Relaxed structures: Im-3m W(110) on I-42d AgGaTe2(101)

12 cells of W(110) on 2 of AgGaTe2(101), with [001] along [010]; the film is strained by +1.7% and +0.0% in the plane and −0.5% along its normal. The learned potential PET-MAD placed the film on the substrate, for up to three pairs of terminations. DFT then relaxed up to 6 Å on each side of the interface, with the rest of the substrate held and the rest of the film rigid, and the same atoms of each slab alone.

The interface (Ag16Ga16Te32W72), relaxed in r2SCAN+rVV10:
136
Lattice="6.3196 0 0 0 13.6224 0 0 0 48" pbc="T T F"
Te 4.111 4.024 7.061
Te 0.951 10.836 7.061
Ag 6.155 2.561 7.785
Ag 2.995 9.372 7.785
Ag 5.965 5.405 8.49
Ag 2.805 12.217 8.49
Te 1.735 1.196 8.972
Te 4.894 8.007 8.972
Ga 3.245 3.361 9.421
Ga 0.085 10.172 9.421
Te 1.73 5.393 10.236
Te 4.889 12.204 10.236
Ga 0.014 0.698 10.914
Ga 3.174 7.51 10.914
Te 4.747 2.707 11.502
Te 1.588 9.518 11.502
Ag 0 4.827 12.319
Ag 3.16 11.638 12.319
Te 1.468 0.085 13.019
Te 4.628 6.896 13.019
Ag 3.16 2.155 13.719
Ag 0 8.966 13.719
Te 1.58 4.276 14.518
Te 4.74 11.087 14.518
Ga 3.16 6.293 15.118
Ga 0 13.104 15.118
Te 4.852 1.551 15.818
Te 1.692 8.362 15.818
Ga 0 3.62 16.518
Ga 3.16 10.432 16.518
Te 4.74 5.638 17.119
Te 1.58 12.449 17.119
Ag 3.16 0.948 17.918
Ag 0 7.759 17.918
Te 1.468 3.017 18.617
Te 4.628 9.828 18.617
Ag 3.16 5.086 19.317
Ag 0 11.897 19.317
Te 4.74 0.396 20.116
Te 1.58 7.207 20.116
Ga 0 2.414 20.717
Ga 3.16 9.225 20.717
Te 4.852 4.483 21.416
Te 1.692 11.294 21.416
Ga 0 6.552 22.116
Ga 3.16 13.363 22.116
Te 1.58 1.758 22.717
Te 4.74 8.569 22.717
Ag 6.168 10.822 23.435
Ag 3.073 4.106 23.555
Te 4.311 12.669 24.326
Te 0.978 5.7 24.394
Ag 2.891 7.536 24.351
Ag 0.185 0.778 24.874
Ga 1.685 12.313 25.027
Te 1.378 9.724 25.537
Te 4.795 2.86 25.658
Te 0.959 0.67 27.753
Te 2.382 4.571 27.767
Te 5.552 7.454 27.761
Te 4.088 11.11 27.796
Ga 4.039 1.588 27.904
Ga 5.633 3.951 27.923
Ga 0.95 10.293 27.996
W 5.7 1.454 29.926
W 3.984 3.709 29.947
W 0.895 8.25 29.937
W 4.018 8.218 29.948
W 2.466 1.386 29.981
W 0.911 3.76 29.995
W 5.625 5.936 29.994
W 2.465 6.061 30.012
W 2.527 10.521 30.003
W 5.625 10.556 30.007
W 0.911 12.726 29.977
W 4.077 12.844 29.963
W 5.63 8.247 32.133
W 0.897 1.437 32.158
W 4.064 1.454 32.162
W 2.475 3.711 32.166
W 5.63 3.697 32.178
W 0.894 5.993 32.171
W 4.056 5.987 32.164
W 2.474 8.27 32.185
W 0.903 10.51 32.193
W 4.064 10.527 32.179
W 2.484 12.788 32.163
W 5.639 12.801 32.157
W 2.48 1.444 34.38
W 5.64 1.44 34.383
W 0.894 3.71 34.383
W 4.056 3.714 34.386
W 2.475 5.981 34.385
W 5.635 5.986 34.379
W 0.899 8.249 34.386
W 4.059 8.255 34.381
W 2.481 10.529 34.394
W 5.643 10.523 34.384
W 0.898 12.797 34.379
W 4.059 12.798 34.377
W 0.899 1.443 36.608
W 4.058 1.443 36.608
W 2.478 3.713 36.608
W 5.638 3.713 36.608
W 0.899 5.984 36.608
W 4.058 5.984 36.608
W 2.478 8.254 36.608
W 5.638 8.254 36.608
W 0.899 10.524 36.608
W 4.058 10.524 36.608
W 2.478 12.795 36.608
W 5.638 12.795 36.608
W 2.481 1.44 38.824
W 5.641 1.44 38.824
W 0.901 3.711 38.824
W 4.061 3.711 38.824
W 2.481 5.981 38.824
W 5.641 5.981 38.824
W 0.901 8.251 38.824
W 4.061 8.251 38.824
W 2.481 10.522 38.824
W 5.641 10.522 38.824
W 0.901 12.792 38.824
W 4.061 12.792 38.824
W 0.907 1.438 40.96
W 4.067 1.438 40.96
W 2.487 3.708 40.96
W 5.647 3.708 40.96
W 0.907 5.978 40.96
W 4.067 5.978 40.96
W 2.487 8.249 40.96
W 5.647 8.249 40.96
W 0.907 10.519 40.96
W 4.067 10.519 40.96
W 2.487 12.79 40.96
W 5.647 12.79 40.96

The strained slab of Im-3m W(110) alone (W72), relaxed in r2SCAN+rVV10:
72
Lattice="6.3196 0 0 0 13.6224 0 0 0 24" pbc="T T F"
W 2.481 1.443 6.527
W 5.64 1.442 6.527
W 0.901 3.713 6.528
W 4.06 3.713 6.528
W 2.481 5.984 6.527
W 5.64 5.984 6.527
W 0.901 8.254 6.527
W 4.061 8.254 6.527
W 2.481 10.524 6.528
W 5.64 10.524 6.528
W 0.901 12.795 6.527
W 4.06 12.795 6.527
W 0.9 1.442 8.662
W 4.06 1.442 8.663
W 2.48 3.713 8.662
W 5.64 3.713 8.663
W 0.9 5.983 8.663
W 4.06 5.983 8.663
W 2.48 8.253 8.662
W 5.64 8.253 8.663
W 0.9 10.524 8.662
W 4.06 10.524 8.662
W 2.48 12.794 8.663
W 5.64 12.794 8.662
W 2.479 1.443 10.892
W 5.639 1.443 10.892
W 0.899 3.713 10.892
W 4.059 3.713 10.892
W 2.479 5.983 10.892
W 5.639 5.983 10.892
W 0.899 8.254 10.892
W 4.059 8.254 10.892
W 2.479 10.524 10.892
W 5.639 10.524 10.892
W 0.899 12.795 10.892
W 4.059 12.795 10.892
W 0.899 1.443 13.114
W 4.059 1.443 13.114
W 2.479 3.714 13.114
W 5.639 3.714 13.114
W 0.899 5.984 13.114
W 4.059 5.984 13.114
W 2.479 8.255 13.114
W 5.639 8.255 13.114
W 0.899 10.525 13.114
W 4.059 10.525 13.114
W 2.479 12.795 13.114
W 5.639 12.795 13.114
W 2.482 1.441 15.33
W 5.641 1.441 15.33
W 0.902 3.711 15.33
W 4.061 3.711 15.33
W 2.482 5.982 15.33
W 5.641 5.982 15.33
W 0.902 8.252 15.33
W 4.061 8.252 15.33
W 2.482 10.522 15.33
W 5.641 10.522 15.33
W 0.902 12.793 15.33
W 4.061 12.793 15.33
W 0.907 1.438 17.466
W 4.067 1.438 17.466
W 2.487 3.709 17.466
W 5.647 3.709 17.466
W 0.907 5.979 17.466
W 4.067 5.979 17.466
W 2.487 8.249 17.466
W 5.647 8.249 17.466
W 0.907 10.52 17.466
W 4.067 10.52 17.466
W 2.487 12.79 17.466
W 5.647 12.79 17.466

The interface (Ag16Ga16Te32W72), relaxed in r2SCAN+rVV10:
136
Lattice="6.3196 0 0 0 13.6224 0 0 0 48" pbc="T T F"
Te 1.66 1.263 7.028
Te 4.82 8.074 7.028
Te 1.593 5.488 7.968
Te 4.753 12.3 7.968
Ga 2.767 3.211 8.238
Ga 5.927 10.022 8.238
Ga 6.292 0.601 8.896
Ga 3.132 7.412 8.896
Te 4.864 2.736 9.659
Te 1.704 9.548 9.659
Ag 0.142 4.957 10.276
Ag 3.301 11.768 10.276
Te 1.432 0.058 11.036
Te 4.592 6.869 11.036
Ag 3.129 2.126 11.74
Ag 6.289 8.937 11.74
Te 1.58 4.276 12.554
Te 4.74 11.087 12.554
Ga 3.16 6.293 13.155
Ga 0 13.104 13.155
Te 4.852 1.551 13.854
Te 1.692 8.362 13.854
Ga 0 3.62 14.554
Ga 3.16 10.432 14.554
Te 4.74 5.638 15.155
Te 1.58 12.449 15.155
Ag 3.16 0.948 15.954
Ag 0 7.759 15.954
Te 1.468 3.017 16.654
Te 4.628 9.828 16.654
Ag 3.16 5.086 17.353
Ag 0 11.897 17.353
Te 4.74 0.396 18.152
Te 1.58 7.207 18.152
Ga 0 2.414 18.753
Ga 3.16 9.225 18.753
Te 4.852 4.483 19.453
Te 1.692 11.294 19.453
Ga 0 6.552 20.153
Ga 3.16 13.363 20.153
Te 1.58 1.758 20.753
Te 4.74 8.569 20.753
Ag 3.16 3.88 21.552
Ag 0 10.691 21.552
Te 1.468 5.949 22.252
Te 4.628 12.76 22.252
Ag 0 1.207 22.952
Ag 3.16 8.018 22.952
Te 4.816 3.341 23.665
Te 1.552 10.139 23.718
Ga 6.296 5.449 24.353
Ga 3.121 12.121 24.36
Te 4.983 7.598 25.125
Te 1.493 0.47 25.19
Ga 3.05 2.546 25.426
Te 1.957 4.814 25.988
Ga 0.236 9.715 26.044
Te 4.396 11.514 26.613
Ag 0.08 13.437 27.645
Ag 4.575 6.706 27.682
Ag 1.72 11.1 27.738
Te 4.537 2.257 27.764
Ag 0.021 4.472 27.804
Te 1.627 7.676 27.85
W 1.619 0.216 30.025
W 4.734 0.242 29.961
W 0.052 2.506 30.044
W 1.624 4.774 30.037
W 4.686 4.774 29.965
W 6.288 7.029 29.97
W 1.562 9.353 30.01
W 3.231 11.605 30.013
W 6.309 11.597 29.982
W 3.124 2.503 30.067
W 3.171 7.034 30.058
W 4.747 9.332 30.075
W 0.003 0.227 32.16
W 3.167 0.235 32.19
W 1.563 2.501 32.215
W 4.739 2.497 32.179
W 3.153 4.766 32.2
W 6.31 4.775 32.158
W 4.737 7.02 32.206
W 1.564 7.053 32.194
W 3.16 9.319 32.181
W 6.314 9.31 32.173
W 1.579 11.584 32.158
W 4.746 11.604 32.189
W 1.577 0.224 34.407
W 4.739 0.231 34.405
W 3.158 2.498 34.414
W 6.317 2.5 34.404
W 1.574 4.773 34.408
W 4.736 4.762 34.41
W 3.155 7.043 34.405
W 6.314 7.042 34.404
W 1.577 9.315 34.407
W 4.737 9.315 34.408
W 0 11.581 34.4
W 3.158 11.582 34.407
W 3.156 0.23 36.63
W 6.315 0.23 36.63
W 1.576 2.5 36.63
W 4.736 2.5 36.63
W 3.156 4.77 36.63
W 6.315 4.77 36.63
W 1.576 7.041 36.63
W 4.736 7.041 36.63
W 3.156 9.311 36.63
W 6.315 9.311 36.63
W 1.576 11.582 36.63
W 4.736 11.582 36.63
W 1.578 0.227 38.846
W 4.738 0.227 38.846
W 3.158 2.497 38.846
W 6.318 2.497 38.846
W 1.578 4.768 38.846
W 4.738 4.768 38.846
W 3.158 7.038 38.846
W 6.318 7.038 38.846
W 1.578 9.309 38.846
W 4.738 9.309 38.846
W 3.158 11.579 38.846
W 6.318 11.579 38.846
W 0.004 0.225 40.982
W 3.164 0.225 40.982
W 1.584 2.495 40.982
W 4.744 2.495 40.982
W 0.004 4.765 40.982
W 3.164 4.765 40.982
W 1.584 7.036 40.982
W 4.744 7.036 40.982
W 0.004 9.306 40.982
W 3.164 9.306 40.982
W 1.584 11.576 40.982
W 4.744 11.576 40.982
